Relaxed surfaces of Eu3InO (Pm-3m)

Miller indices refer to the conventional cell with roughly a = 5.1 Å. A slab's termination, or an adsorbate's site, needn't be the most stable one. Unless it was free, the lattice is the bulk crystal's, which may come from another functional.

A (100) slab with H added as an adsorbate (Eu6HIn2O2, net moment 0.2 μB), relaxed in RPBE with the first 5 atoms held:
11
Lattice="5.1109 0 0 0 5.1109 0 0 0 23.2552" pbc="T T F"
Eu 2.555 2.555 6.461
In 0 0 6.864
Eu 2.555 0 9.094
Eu 0 2.555 9.094
O 2.555 2.555 9.092
In 0 0 11.62
Eu 2.555 2.554 11.642
O 2.555 2.554 14.148
Eu 0 2.558 14.262
Eu 2.555 5.109 14.258
H 0 0.006 15.11
